Relaxed structures from a DFT study of these cases:
- pentakis(dimethylamido)tantalum adsorbed on a full inhibitor layer of (dimethylamino)trimethylsilane (bound by SiMe3(NMe2) → SiC5H14N* + ½ H2; 2.0 per nm²) on bare W(110)
- the reaction Ta(NMe2)5 → Ta(NMe2)4* + NMe2* (Ta(NMe2)5 = pentakis(dimethylamido)tantalum) at a full inhibitor layer of (dimethylamino)trimethylsilane (bound by SiMe3(NMe2) → SiC5H14N* + ½ H2; 2.0 per nm²) on bare W(110)
- the reaction [C5H14NSi]* + Ta(NMe2)5 → NMe2* + [C5H14NSi]Ta(NMe2)4* (Ta(NMe2)5 = pentakis(dimethylamido)tantalum) at a full inhibitor layer of (dimethylamino)trimethylsilane (bound by SiMe3(NMe2) → SiC5H14N* + ½ H2; 2.0 per nm²) on bare W(110)
- pentakis(dimethylamido)tantalum adsorbed on a full inhibitor layer of (dimethylamino)trimethylsilane (bound by SiMe3(NMe2) → SiC5H14N* + ½ H2; 2.0 per nm²), less one molecule per cell, on bare W(110)
- the reaction Ta(NMe2)5 → Ta(NMe2)4* + NMe2* (Ta(NMe2)5 = pentakis(dimethylamido)tantalum) at a full inhibitor layer of (dimethylamino)trimethylsilane (bound by SiMe3(NMe2) → SiC5H14N* + ½ H2; 2.0 per nm²), less one molecule per cell, on bare W(110)

They can include metastable forms and reference structures, such as a clean host or a free molecule. Learned potentials proposed many of the starting structures, and made any amorphous part.

A slab (C25H72N8Si3TaW84), relaxed in r2SCAN+rVV10 with the first 42 atoms held:
193
Lattice="12.9382 0 0 -5.9863 11.47 0 0 0 32.5" pbc="T T F"
W 3.862 0.273 6
W 11.586 0.819 6
W 6.373 1.365 6
W 1.159 1.912 6
W 8.883 2.458 6
W 3.669 3.004 6
W -1.545 3.55 6
W 6.179 4.096 6
W 0.965 4.643 6
W 8.69 5.189 6
W 3.476 5.735 6
W -1.738 6.281 6
W 5.986 6.827 6
W 0.772 7.374 6
W 8.497 7.92 6
W 3.283 8.466 6
W -1.931 9.012 6
W 5.793 9.558 6
W 0.579 10.104 6
W -4.635 10.651 6
W 3.09 11.197 6
W 0 0 8.235
W 7.724 0.546 8.235
W 2.51 1.092 8.235
W 10.235 1.639 8.235
W 5.021 2.185 8.235
W -0.193 2.731 8.235
W 7.531 3.277 8.235
W 2.317 3.823 8.235
W 10.042 4.37 8.235
W 4.828 4.916 8.235
W -0.386 5.462 8.235
W 7.338 6.008 8.235
W 2.124 6.554 8.235
W -3.09 7.101 8.235
W 4.635 7.647 8.235
W -0.579 8.193 8.235
W 7.145 8.739 8.235
W 1.931 9.285 8.235
W -3.283 9.832 8.235
W 4.441 10.378 8.235
W -0.772 10.924 8.235
W 5.806 9.547 10.443
W 3.868 0.269 10.474
W 11.585 0.823 10.469
W 6.367 1.379 10.463
W 1.167 1.917 10.478
W 8.883 2.459 10.487
W 3.667 2.987 10.472
W -1.542 3.55 10.466
W 6.183 4.115 10.475
W 0.957 4.639 10.474
W 8.683 5.183 10.49
W 3.473 5.725 10.462
W -1.744 6.263 10.482
W 5.982 6.83 10.471
W 0.775 7.385 10.478
W 8.49 7.905 10.476
W 3.282 8.471 10.476
W -1.932 9.014 10.466
W 0.583 10.11 10.485
W -4.623 10.669 10.477
W 3.072 11.186 10.471
W 0.025 0.028 12.611
W 10.273 1.648 12.614
W 5.06 2.177 12.604
W 2.292 3.867 12.636
W 4.79 4.921 12.608
W -0.405 5.472 12.642
W 2.123 6.576 12.616
W -3.109 7.085 12.624
W 4.599 7.668 12.602
W -0.593 8.183 12.623
W 7.136 8.767 12.602
W -3.271 9.814 12.616
W 4.436 10.356 12.61
W -0.745 10.916 12.616
W 7.763 0.51 12.666
W -0.186 2.707 12.677
W 7.551 3.259 12.665
W 9.988 4.38 12.729
W 7.31 6.058 12.747
W 2.518 1.083 12.76
W 1.886 9.232 12.805
C 9.406 0.266 14.302
C 0.755 3.563 14.531
H 4.216 10.89 14.497
C 8.926 3.765 14.646
H 1.815 4.005 14.626
H 7.877 3.304 14.703
H 9.966 1.117 14.771
H 0.197 4.371 15.043
N 2.524 1.268 15.148
H 4.592 1.705 15.126
H 12.395 0.087 15.209
H 9.504 2.999 15.18
H 5.112 5.902 15.184
N 7.217 6.099 15.157
N 1.929 9.319 15.173
H -2.653 7.154 15.262
H 6.275 7.983 15.336
H 8.045 8.049 15.311
H -0.186 9.513 15.338
H 3.568 3.111 15.403
H 5.987 4.376 15.399
H 2.717 7.372 15.379
H 3.933 8.654 15.442
H -4.157 10.748 15.41
H 5.91 0.279 15.526
H 0.433 7.868 15.504
H -2.403 10.942 15.481
C 3.685 2.053 15.634
Si 2.305 11.041 15.645
Si 0.985 2.089 15.671
C 5.988 5.436 15.659
C 7.188 7.485 15.682
Si 8.69 5.225 15.766
C 2.923 8.38 15.754
C 0.623 8.915 15.757
C -3.356 11.394 15.771
C -0.346 0.82 15.999
H 6.948 1.563 16.104
C -2.841 6.421 16.056
C 6.76 0.488 16.17
H 11.655 1.354 16.181
H -1.914 5.845 16.161
H 3.823 1.919 16.715
H 5.897 5.55 16.748
H 7.193 7.488 16.782
H 2.852 8.379 16.849
H -0.095 0.276 16.918
H 0.642 9.022 16.85
H -3.397 11.467 16.868
H -3.011 6.965 16.992
H 4.353 10.576 17.051
H 6.507 0.24 17.206
C 3.356 10.993 17.205
H 1.893 6.082 17.346
C 1.293 2.778 17.399
H 2.021 3.589 17.414
H 7.539 3.786 17.494
C 8.307 4.564 17.495
H 9.464 0.552 17.562
H 0.349 3.18 17.781
H 9.222 4.119 17.901
H 4.433 7.644 18.049
H 2.872 10.431 18.011
H 1.623 2.008 18.103
H 0.768 7.205 18.129
H 7.996 5.347 18.193
C 1.396 6.335 18.295
H 5.665 8.873 18.393
H 3.805 5.314 18.45
H 0.751 5.481 18.547
H -0.316 9.809 18.618
H 5.951 7.188 18.843
C 5.173 7.966 18.781
N 2.361 6.589 19.344
C 3.293 5.473 19.413
H 1.035 10.657 19.396
H -0.997 7.615 19.455
H 2.763 4.539 19.647
C 0.215 9.96 19.571
H 4.532 10.683 20.005
N 4.566 8.186 20.07
N 0.704 8.714 20.114
H 4.052 5.641 20.178
H 9.33 0.498 20.275
H -0.504 10.439 20.254
C -0.406 7.814 20.364
Ta 2.606 8.176 20.608
H -0.056 6.853 20.746
C 3.849 11.107 20.739
H 6.209 9.34 20.774
H -1.094 8.245 21.107
C 5.589 8.475 21.057
H 6.268 7.616 21.17
N 2.892 10.117 21.182
H 10.422 0.032 21.583
H 7.419 0.129 21.618
H 1.687 5.475 21.63
H 5.149 8.69 22.031
C 1.937 10.74 22.084
N 2.507 7.266 22.369
H 1.173 10.027 22.4
C 2.01 5.916 22.571
H 2.789 5.273 23.004
H 2.446 11.118 22.983
H 1.158 5.912 23.266
H 3.318 8.854 23.485
C 2.955 7.838 23.627
H 3.765 7.238 24.063
H 2.136 7.865 24.359

A slab (C25H72N8Si3TaW84), relaxed in r2SCAN+rVV10 with the first 42 atoms held:
193
Lattice="12.9382 0 0 -5.9863 11.47 0 0 0 32.5" pbc="T T F"
W 3.862 0.273 6
W 11.586 0.819 6
W 6.373 1.365 6
W 1.159 1.912 6
W 8.883 2.458 6
W 3.669 3.004 6
W -1.545 3.55 6
W 6.179 4.096 6
W 0.965 4.643 6
W 8.69 5.189 6
W 3.476 5.735 6
W -1.738 6.281 6
W 5.986 6.827 6
W 0.772 7.374 6
W 8.497 7.92 6
W 3.283 8.466 6
W -1.931 9.012 6
W 5.793 9.558 6
W 0.579 10.104 6
W -4.635 10.651 6
W 3.09 11.197 6
W 0 0 8.235
W 7.724 0.546 8.235
W 2.51 1.092 8.235
W 10.235 1.639 8.235
W 5.021 2.185 8.235
W -0.193 2.731 8.235
W 7.531 3.277 8.235
W 2.317 3.823 8.235
W 10.042 4.37 8.235
W 4.828 4.916 8.235
W -0.386 5.462 8.235
W 7.338 6.008 8.235
W 2.124 6.554 8.235
W -3.09 7.101 8.235
W 4.635 7.647 8.235
W -0.579 8.193 8.235
W 7.145 8.739 8.235
W 1.931 9.285 8.235
W -3.283 9.832 8.235
W 4.441 10.378 8.235
W -0.772 10.924 8.235
W 5.806 9.547 10.444
W 3.867 0.268 10.476
W 11.584 0.822 10.466
W 6.367 1.377 10.465
W 1.168 1.917 10.475
W 8.882 2.459 10.485
W 3.67 2.984 10.466
W -1.54 3.553 10.466
W 6.185 4.115 10.472
W 0.956 4.642 10.471
W 8.685 5.183 10.489
W 3.475 5.728 10.46
W -1.745 6.266 10.482
W 5.984 6.831 10.469
W 0.773 7.385 10.483
W 8.49 7.906 10.478
W 3.282 8.472 10.477
W -1.932 9.015 10.469
W 0.582 10.109 10.489
W -4.621 10.669 10.479
W 3.07 11.185 10.472
W 0.027 0.03 12.608
W 10.269 1.648 12.609
W 5.057 2.176 12.6
W 2.303 3.87 12.614
W 4.791 4.925 12.605
W 2.133 6.589 12.617
W -3.104 7.081 12.624
W 4.601 7.671 12.604
W -0.588 8.179 12.625
W 7.136 8.77 12.605
W -3.274 9.823 12.619
W 4.439 10.355 12.614
W -0.749 10.918 12.625
W 7.76 0.507 12.669
W -0.192 2.705 12.663
W 7.55 3.258 12.661
W 9.987 4.375 12.728
W -0.397 5.455 12.66
W 7.306 6.058 12.741
W 2.503 1.095 12.774
W 1.886 9.234 12.815
C 9.41 0.271 14.296
C 0.72 3.705 14.448
H 4.233 10.902 14.492
C 8.925 3.763 14.641
H 1.794 4.133 14.551
H 7.881 3.291 14.702
H 9.965 1.126 14.765
H 0.174 4.542 14.943
H 4.554 1.724 15.147
N 7.194 6.086 15.147
N 2.469 1.386 15.156
H 9.509 3.007 15.183
H 5.095 5.835 15.169
H -2.719 7.218 15.175
N 1.923 9.323 15.196
H 12.336 0.297 15.327
H 6.213 7.946 15.333
H 7.98 8.054 15.308
H 3.595 3.185 15.37
H 6.011 4.332 15.389
H 2.63 7.346 15.411
H 3.899 8.577 15.435
H -0.179 9.613 15.396
H 0.363 7.935 15.503
H -4.291 10.901 15.476
H 5.965 0.379 15.559
C 3.66 2.131 15.636
C 5.983 5.392 15.647
H -2.533 11.035 15.568
Si 0.954 2.279 15.657
Si 8.688 5.241 15.734
C 7.136 7.468 15.678
Si 2.337 11.04 15.657
C 2.513 0.061 15.826
C 2.887 8.348 15.77
C 0.606 8.965 15.784
C -2.871 6.475 15.968
C -0.409 1.073 16.074
H -1.922 5.938 16.065
C 6.815 0.502 16.225
H 11.604 1.645 16.194
H 7.049 1.571 16.255
H 3.78 2.023 16.722
H 5.886 5.506 16.735
H 7.142 7.468 16.779
H 2.46 0.178 16.918
H -3.053 7.02 16.9
H 2.843 8.359 16.867
H 0.644 9.035 16.882
H -0.19 0.594 17.035
H 4.4 10.505 17.003
H 6.543 0.18 17.237
C 3.426 10.964 17.185
C 1.313 3.081 17.327
H 2.026 3.905 17.267
H 9.586 0.515 17.54
H 7.623 3.816 17.528
C 8.363 4.619 17.488
H 0.782 6.394 17.483
H -2.041 8.958 17.473
H 0.375 3.492 17.713
H 9.301 4.221 17.889
H -0.677 7.308 17.889
H 2.933 10.421 17.995
H 1.679 2.365 18.07
H -1.175 10.366 18.104
H 8.039 5.414 18.167
C 0.039 6.588 18.272
H -0.486 5.637 18.449
C -1.917 9.608 18.354
H -2.885 10.109 18.509
H -2.669 7.138 19.044
H 2.418 5.909 19.11
H 3.096 8.182 19.151
H 7.408 0.84 19.283
H 5.043 0.833 19.431
N 0.673 7.063 19.49
N -1.525 8.865 19.53
C -2.543 7.877 19.849
C 1.659 6.071 19.891
H 3.992 9.494 19.939
H -3.52 8.362 19.996
H 1.17 5.1 20.055
C 3.407 8.578 20.118
H 2.395 11.09 20.117
C 7.471 0.208 20.181
C 5.129 0.223 20.345
N 0.313 10.827 20.312
Ta 0.266 8.788 20.511
H -1.773 11.118 20.459
H 4.095 7.854 20.581
H 2.168 6.364 20.807
H -2.289 7.333 20.759
H 7.555 0.891 21.04
N 2.261 8.832 20.961
H 5.208 0.927 21.186
H 3.275 10.314 22.095
C 2.703 9.384 22.23
N -0.416 8.335 22.303
H 0.577 6.489 22.41
H -1.531 10.101 22.512
H 3.362 8.675 22.752
H 1.854 9.604 22.878
C -0.09 7.111 23.005
C -1.316 9.182 23.056
H -0.996 6.527 23.222
H -2.269 8.67 23.252
H 0.404 7.325 23.963
H -0.881 9.455 24.028

A slab (C25H72N8Si3TaW84), relaxed in r2SCAN+rVV10 with the first 42 atoms held:
193
Lattice="12.9382 0 0 -5.9863 11.47 0 0 0 32.5" pbc="T T F"
W 3.862 0.273 6
W 11.586 0.819 6
W 6.373 1.365 6
W 1.159 1.912 6
W 8.883 2.458 6
W 3.669 3.004 6
W -1.545 3.55 6
W 6.179 4.096 6
W 0.965 4.643 6
W 8.69 5.189 6
W 3.476 5.735 6
W -1.738 6.281 6
W 5.986 6.827 6
W 0.772 7.374 6
W 8.497 7.92 6
W 3.283 8.466 6
W -1.931 9.012 6
W 5.793 9.558 6
W 0.579 10.104 6
W -4.635 10.651 6
W 3.09 11.197 6
W 0 0 8.235
W 7.724 0.546 8.235
W 2.51 1.092 8.235
W 10.235 1.639 8.235
W 5.021 2.185 8.235
W -0.193 2.731 8.235
W 7.531 3.277 8.235
W 2.317 3.823 8.235
W 10.042 4.37 8.235
W 4.828 4.916 8.235
W -0.386 5.462 8.235
W 7.338 6.008 8.235
W 2.124 6.554 8.235
W -3.09 7.101 8.235
W 4.635 7.647 8.235
W -0.579 8.193 8.235
W 7.145 8.739 8.235
W 1.931 9.285 8.235
W -3.283 9.832 8.235
W 4.441 10.378 8.235
W -0.772 10.924 8.235
W 5.799 9.554 10.448
W 3.871 0.268 10.467
W 11.591 0.827 10.475
W 6.375 1.375 10.468
W 1.166 1.916 10.476
W 8.878 2.462 10.495
W 3.669 2.988 10.479
W -1.55 3.553 10.453
W 6.182 4.108 10.481
W 0.954 4.63 10.476
W 8.683 5.186 10.485
W 3.47 5.715 10.47
W -1.736 6.293 10.496
W 5.979 6.827 10.466
W 0.767 7.374 10.456
W 8.49 7.908 10.474
W 3.284 8.471 10.467
W -1.939 9.013 10.461
W 0.574 10.094 10.49
W -4.628 10.667 10.469
W 3.083 11.204 10.478
W 0.007 0.018 12.611
W 10.303 1.668 12.612
W 5.08 2.168 12.621
W 4.786 4.894 12.632
W -0.403 5.469 12.586
W 2.121 6.548 12.596
W -3.123 7.104 12.62
W 4.581 7.676 12.588
W 7.121 8.777 12.597
W 1.919 9.245 12.622
W -3.271 9.803 12.613
W -0.723 10.901 12.588
W 7.797 0.517 12.74
W 2.543 1.062 12.696
W -0.168 2.719 12.713
W 7.559 3.258 12.67
W 2.288 3.84 12.673
W 9.991 4.402 12.727
W 7.285 6.072 12.708
W 4.415 10.365 12.657
W -0.56 8.188 12.881
C 9.438 0.405 14.412
H 10.195 1.266 14.577
H 4.162 10.962 14.564
H 7.948 3.201 14.735
C 0.882 3.269 14.663
H 1.921 3.75 14.724
C 8.874 3.869 14.67
H 4.932 5.737 14.922
N -0.302 8.064 14.886
H -2.569 10.465 14.946
H 6.567 11.211 14.948
N 2.593 0.923 15.066
H 4.687 1.16 15.085
H 9.616 3.218 15.144
N 7.01 6.102 15.077
H 1.308 6.715 15.09
H 0.274 4.017 15.186
H -3.113 7.366 15.227
H 5.902 7.892 15.245
H -4.313 10.489 15.239
H 5.922 4.282 15.257
H -0.287 5.984 15.3
H 7.66 8.114 15.263
H 3.782 2.644 15.405
H -0.823 10.006 15.418
C 5.809 5.346 15.479
C 0.297 6.902 15.492
C -3.374 10.98 15.487
C 3.809 1.571 15.6
C 6.846 7.471 15.61
H 1.909 9.204 15.595
H 6.411 0.012 15.729
Si 1.103 1.729 15.669
H 3.51 8.494 15.704
C 12.68 0.463 15.776
Si 8.481 5.308 15.753
H 11.731 0.989 15.854
C -0.726 9.025 15.877
C -3.162 6.616 16.028
H 6.784 1.673 16.124
H -2.174 6.161 16.074
Si 8.811 0.3 16.229
H -1.691 8.762 16.335
C 2.727 8.998 16.291
C 6.993 0.636 16.403
H 3.062 6.08 16.354
H 5.599 5.481 16.547
H 0.388 7.025 16.585
H -3.174 10.881 16.566
H 3.919 1.384 16.678
H 1.77 4.919 16.697
H 6.827 7.469 16.712
H 0.014 9.11 16.686
H 6.832 11.332 16.683
H 3.46 4.448 16.91
N 3.208 10.216 16.908
C 2.746 5.274 17.026
H -3.347 7.145 16.972
H 9.378 2.554 17.075
H 2.361 8.29 17.052
H 5.2 9.517 17.119
H 6.665 0.47 17.435
C 9.626 1.541 17.387
H -0.487 5.335 17.414
H 10.709 1.471 17.476
C 1.423 2.055 17.517
H 7.287 3.916 17.503
C 7.981 4.759 17.504
H -1.075 3.679 17.591
H 2.146 2.842 17.73
C 4.382 9.96 17.71
H 1.779 1.133 17.989
H 0.487 2.318 18.017
H 8.856 4.452 18.082
C -1.024 4.657 18.084
H 7.512 5.584 18.052
H -2.045 5.042 18.189
H 4.394 6.969 18.203
H 4.756 10.87 18.175
H 9.196 1.395 18.384
N 2.697 5.725 18.406
H 4.145 9.248 18.515
H -1.154 8.675 18.724
H 4.734 5.344 18.828
H 1.228 9.417 18.816
C 4.012 6.172 18.853
N -0.366 4.588 19.377
H -1.612 7.154 19.513
Ta 1.15 5.804 19.625
C -0.97 8.032 19.594
N 0.427 7.644 19.67
C 1.315 8.795 19.716
H 2.358 8.477 19.791
H -1.024 2.653 19.88
H 3.974 6.555 19.877
C -1.019 3.672 20.291
H 2.699 3.524 20.506
H -2.065 3.962 20.456
H -1.265 8.591 20.492
H 1.091 9.422 20.591
H -0.503 3.66 21.251
N 1.919 5.289 21.354
C 2.699 4.061 21.458
H 3.741 4.277 21.729
H 2.282 3.393 22.223
H 1.33 6.954 22.482
C 1.907 6.036 22.598
H 2.927 6.302 22.909
H 1.461 5.446 23.409

A slab (C20H58N7Si2TaW84), relaxed in r2SCAN+rVV10 with the first 42 atoms held:
172
Lattice="12.9382 0 0 -5.9863 11.47 0 0 0 27.5" pbc="T T F"
W 3.862 0.273 6
W 11.586 0.819 6
W 6.373 1.365 6
W 1.159 1.912 6
W 8.883 2.458 6
W 3.669 3.004 6
W -1.545 3.55 6
W 6.179 4.096 6
W 0.965 4.643 6
W 8.69 5.189 6
W 3.476 5.735 6
W -1.738 6.281 6
W 5.986 6.827 6
W 0.772 7.374 6
W 8.497 7.92 6
W 3.283 8.466 6
W -1.931 9.012 6
W 5.793 9.558 6
W 0.579 10.104 6
W -4.635 10.651 6
W 3.09 11.197 6
W 0 0 8.235
W 7.724 0.546 8.235
W 2.51 1.092 8.235
W 10.235 1.639 8.235
W 5.021 2.185 8.235
W -0.193 2.731 8.235
W 7.531 3.277 8.235
W 2.317 3.823 8.235
W 10.042 4.37 8.235
W 4.828 4.916 8.235
W -0.386 5.462 8.235
W 7.338 6.008 8.235
W 2.124 6.554 8.235
W -3.09 7.101 8.235
W 4.635 7.647 8.235
W -0.579 8.193 8.235
W 7.145 8.739 8.235
W 1.931 9.285 8.235
W -3.283 9.832 8.235
W 4.441 10.378 8.235
W -0.772 10.924 8.235
W 5.803 9.551 10.448
W 3.866 0.273 10.473
W 11.583 0.816 10.476
W 6.367 1.378 10.46
W 1.164 1.913 10.474
W 8.885 2.458 10.488
W 3.671 3.004 10.467
W -1.54 3.55 10.47
W 6.186 4.114 10.478
W 0.959 4.641 10.471
W 8.688 5.182 10.49
W 3.472 5.729 10.466
W -1.746 6.267 10.474
W 5.98 6.828 10.469
W 0.777 7.384 10.482
W 8.489 7.907 10.476
W 3.279 8.467 10.479
W -1.934 9.017 10.467
W 0.582 10.108 10.489
W -4.633 10.657 10.467
W 3.073 11.183 10.472
W 0.025 0.011 12.633
W 2.53 1.101 12.634
W 10.257 1.633 12.613
W 5.056 2.179 12.621
W 2.323 3.815 12.631
W 4.81 4.912 12.614
W -0.403 5.449 12.629
W 2.116 6.533 12.622
W -3.097 7.09 12.615
W 4.595 7.662 12.604
W -0.603 8.184 12.623
W 7.132 8.764 12.603
W -3.279 9.826 12.62
W 4.424 10.348 12.616
W -0.759 10.925 12.626
W 7.755 0.506 12.668
W -0.199 2.728 12.657
W 7.548 3.258 12.666
W 9.997 4.374 12.733
W 7.314 6.065 12.746
W 1.874 9.224 12.809
C 9.386 0.253 14.323
H 4.181 10.871 14.521
C 8.907 3.777 14.644
H 7.854 3.329 14.706
H 9.941 1.099 14.806
H 0.018 2.625 14.913
H 0.098 0.155 15.073
N 7.256 6.166 15.14
H 9.475 3.008 15.185
H 5.145 6.054 15.185
N 1.876 9.309 15.191
H -2.608 7.139 15.263
H 6.397 8.094 15.268
H 8.169 8.08 15.318
H 5.887 0.533 15.38
H 5.962 4.496 15.382
H 2.653 7.359 15.415
H -0.238 9.532 15.36
H 0.358 7.871 15.493
H 3.877 8.636 15.463
H 2.757 0.802 15.594
C 6.007 5.553 15.648
Si 2.23 11.044 15.641
C 7.274 7.557 15.654
H -3.736 10.577 15.667
Si 8.699 5.244 15.763
C 2.867 8.37 15.78
C 0.562 8.912 15.766
H 11.488 2.56 15.918
H 4.48 2.833 15.91
H 2.774 4.599 15.853
C -0.353 2.62 15.974
C -2.794 6.395 16.046
H 11.616 0.225 16.126
C 12.711 0.276 16.141
C 6.689 0.529 16.117
H -1.882 5.793 16.115
H -2.081 11.023 16.095
C -3.128 11.347 16.172
H 6.99 1.572 16.263
H -0.069 3.586 16.391
N 0.238 1.521 16.679
H 5.93 5.659 16.737
H 7.114 10.89 16.693
H 7.231 7.569 16.754
C 2.684 4.493 16.947
H 2.808 8.376 16.876
H 0.576 8.995 16.862
C 4.332 2.757 17
H -2.932 6.926 16.995
H 6.315 0.153 17.076
H 1.673 4.78 17.235
H 4.151 10.476 17.2
H 4.541 1.732 17.294
C 3.199 11.005 17.256
N 2.977 3.13 17.359
H 3.388 5.199 17.412
H 5.062 3.417 17.491
H 7.484 3.846 17.47
C 8.275 4.599 17.482
N 2.477 0.068 17.561
H 9.397 0.567 17.557
H -4.072 9.517 17.787
H 9.17 4.127 17.898
Ta 1.67 1.854 18.107
H 2.607 10.554 18.058
H 7.98 5.393 18.175
H 11.405 2.333 18.276
H -2.409 9.875 18.25
C -3.433 10.279 18.264
H -1.551 4.085 18.591
C -1.148 3.116 18.928
N 0.295 3.12 18.92
H -3.751 10.394 19.299
H 4.223 1.174 19.503
H 0.428 5.113 19.592
H 11.393 2.948 19.941
C 0.791 4.11 19.862
H 1.882 4.135 19.87
N 2.187 1.346 20.002
C 3.556 1.036 20.356
H -2.313 11.468 20.705
H 0.281 1.402 20.869
H 0.45 3.906 20.888
C 1.303 1.117 21.121
H 3.906 1.69 21.168
H 1.295 0.058 21.424
H 1.615 1.695 22.005

A slab (C20H58N7Si2TaW84), relaxed in r2SCAN+rVV10 with the first 42 atoms held:
172
Lattice="12.9382 0 0 -5.9863 11.47 0 0 0 27.5" pbc="T T F"
W 3.862 0.273 6
W 11.586 0.819 6
W 6.373 1.365 6
W 1.159 1.912 6
W 8.883 2.458 6
W 3.669 3.004 6
W -1.545 3.55 6
W 6.179 4.096 6
W 0.965 4.643 6
W 8.69 5.189 6
W 3.476 5.735 6
W -1.738 6.281 6
W 5.986 6.827 6
W 0.772 7.374 6
W 8.497 7.92 6
W 3.283 8.466 6
W -1.931 9.012 6
W 5.793 9.558 6
W 0.579 10.104 6
W -4.635 10.651 6
W 3.09 11.197 6
W 0 0 8.235
W 7.724 0.546 8.235
W 2.51 1.092 8.235
W 10.235 1.639 8.235
W 5.021 2.185 8.235
W -0.193 2.731 8.235
W 7.531 3.277 8.235
W 2.317 3.823 8.235
W 10.042 4.37 8.235
W 4.828 4.916 8.235
W -0.386 5.462 8.235
W 7.338 6.008 8.235
W 2.124 6.554 8.235
W -3.09 7.101 8.235
W 4.635 7.647 8.235
W -0.579 8.193 8.235
W 7.145 8.739 8.235
W 1.931 9.285 8.235
W -3.283 9.832 8.235
W 4.441 10.378 8.235
W -0.772 10.924 8.235
W 5.804 9.553 10.448
W 3.868 0.271 10.47
W 11.583 0.814 10.478
W 6.368 1.378 10.46
W 1.162 1.912 10.471
W 8.886 2.458 10.489
W 3.671 3.003 10.465
W -1.539 3.55 10.47
W 6.185 4.112 10.476
W 0.96 4.644 10.469
W 8.687 5.182 10.49
W 3.471 5.729 10.466
W -1.746 6.268 10.477
W 5.98 6.828 10.468
W 0.776 7.385 10.485
W 8.49 7.906 10.476
W 3.279 8.468 10.479
W -1.934 9.015 10.47
W 0.583 10.108 10.49
W -4.632 10.657 10.469
W 3.074 11.184 10.475
W 0.034 0.014 12.647
W 2.526 1.098 12.63
W 10.269 1.635 12.628
W 5.056 2.177 12.613
W -0.203 2.732 12.631
W 2.31 3.813 12.627
W 4.801 4.911 12.613
W -0.403 5.444 12.637
W 2.115 6.535 12.622
W -3.103 7.091 12.623
W 4.593 7.663 12.601
W -0.6 8.183 12.626
W 7.133 8.764 12.598
W -3.278 9.829 12.623
W 4.432 10.351 12.619
W -0.756 10.923 12.624
W 7.763 0.507 12.666
W 7.55 3.254 12.664
W 9.996 4.373 12.742
W 7.304 6.06 12.737
W 1.88 9.223 12.813
C 9.387 0.266 14.318
H 4.167 10.874 14.526
H 7.86 3.318 14.705
C 8.902 3.792 14.654
H 9.947 1.1 14.816
H -5.502 11.444 15.05
H 5.056 5.819 15.069
N 7.154 6.1 15.118
H 9.481 3.035 15.197
H -2.893 7.305 15.228
N 1.909 9.312 15.193
H 6.145 7.948 15.292
H 7.911 8.081 15.295
H 5.77 0.315 15.42
H 5.984 4.332 15.36
H 2.766 7.397 15.436
H 3.936 8.721 15.45
H -0.213 9.444 15.371
H 0.457 7.814 15.521
H 2.426 2.631 15.604
C 5.935 5.398 15.586
C 7.07 7.481 15.649
H -3.163 11.013 15.564
Si 2.207 11.061 15.623
H -1.267 3.364 15.736
H 4.095 2.083 15.787
H 0.592 4.896 15.805
Si 8.635 5.263 15.762
C 2.942 8.42 15.784
C 0.615 8.865 15.779
H 3.696 3.796 15.99
H -1.965 6.02 15.971
C -2.937 6.517 15.992
C 6.616 0.471 16.091
H 6.813 1.547 16.099
C -5.7 11.366 16.149
C 3.338 2.774 16.192
H 7.037 10.299 16.338
H 12.316 0.463 16.358
C -3.399 11.062 16.644
H 5.789 5.534 16.665
H 7.059 7.482 16.75
C -1.19 3.271 16.832
N 1.413 0.399 16.885
C 0.692 4.733 16.89
H 2.896 8.442 16.879
H 0.631 8.964 16.874
H -3.055 7.012 16.963
H -3.543 10.021 16.98
H 6.337 0.17 17.107
H 11.347 2.302 17.134
H 1.746 4.832 17.148
H 4.224 10.707 17.087
H 3.454 0.005 17.163
C 3.216 11.111 17.21
N 0.187 3.421 17.26
H -1.816 4.055 17.279
H 0.129 5.527 17.404
H 9.305 0.69 17.507
H 7.449 3.851 17.473
C 8.198 4.646 17.49
N 3.095 2.57 17.609
H 5.106 2.036 17.944
H 9.091 4.241 17.973
H 2.735 10.588 18.041
Ta 1.224 1.991 18.146
H 7.824 5.447 18.136
H 4.726 3.722 18.298
C 4.327 2.696 18.351
H 7.315 10.4 18.619
H 5.573 10.563 18.942
N -0.261 0.886 19.026
C 6.574 10.929 19.217
H 4.174 2.441 19.398
H 2.187 4.549 19.388
H 10.703 1.282 19.653
H -1.124 2.661 19.766
C 11.736 1.579 19.889
N 1.737 2.594 20.014
C 2.182 3.942 20.295
H 6.725 10.651 20.273
H 3.197 3.971 20.721
H 1.417 0.775 21.005
H 11.904 1.348 20.952
H 1.514 4.425 21.023
C 1.818 1.771 21.198
H 2.857 1.655 21.545
H 1.255 2.214 22.033
